Relaxed structures: P63/mmc Ti(0001) on R-3m PtCoO2(0001)

1 cell of Ti(0001) on 1 of PtCoO2(0001), with [2-1-10] along [1-210]; the film is strained by −3.9% and −3.9% in the plane and +2.5% along its normal. The learned potential PET-MAD placed the film on the substrate, for up to three pairs of terminations. DFT then relaxed up to 6 Å on each side of the interface, with the rest of the substrate held and the rest of the film rigid, and the same atoms of each slab alone.

The interface (2 Co, 4 O, 2 Pt and 5 Ti atoms), relaxed in r2SCAN+rVV10:
13
Lattice="2.8154 0 0 -1.4077 2.4382 0 0 0 34.56" pbc="T T F"
O 1.41 0.813 6.603
Co 0.002 1.625 7.473
O -1.406 2.436 8.47
Pt 1.407 2.437 10.44
O 1.408 2.436 12.441
Co 1.408 0.811 13.408
O 0.001 1.623 14.369
Pt -0.004 1.626 16.563
Ti 2.799 0.008 18.651
Ti 1.397 0.817 20.938
Ti 2.806 0.004 23.4
Ti 1.397 0.815 25.803
Ti 2.798 0.003 28.032

The strained slab of P63/mmc Ti(0001) alone (5 Ti atoms), relaxed in r2SCAN+rVV10:
5
Lattice="2.8154 0 0 -1.4077 2.4382 0 0 0 22.4" pbc="T T F"
Ti -1.4 2.435 6.533
Ti 1.405 0.816 8.759
Ti 0.003 0.002 11.197
Ti 1.409 0.813 13.6
Ti 2.81 0.001 15.829

The interface (2 Co, 4 O, 2 Pt and 5 Ti atoms), relaxed in r2SCAN+rVV10:
13
Lattice="2.8154 0 0 -1.4077 2.4382 0 0 0 34.56" pbc="T T F"
Pt 0.004 0.025 6.849
O 0.002 0.003 8.956
Co 1.409 0.815 9.892
O 0.002 1.627 10.853
Pt 0.002 1.628 12.85
O 0.001 1.631 14.858
Co 0 0.006 15.79
O 1.409 0.82 17.052
Ti 0.001 0.009 18.434
Ti 0.008 1.634 20.714
Ti 0.013 0.003 23.139
Ti 0.014 1.626 25.542
Ti -1.398 2.433 27.772

The slab of R-3m PtCoO2(0001) alone (2 Co, 4 O and 2 Pt atoms), relaxed in r2SCAN+rVV10:
8
Lattice="2.8154 0 0 -1.4077 2.4382 0 0 0 23.04" pbc="T T F"
Pt 0.004 0.025 6.594
O 0.002 0.003 8.701
Co 1.409 0.815 9.636
O 0.002 1.627 10.598
Pt 0.001 1.628 12.602
O -0.001 1.629 14.582
Co -0.001 0.004 15.585
O 1.407 0.816 16.467
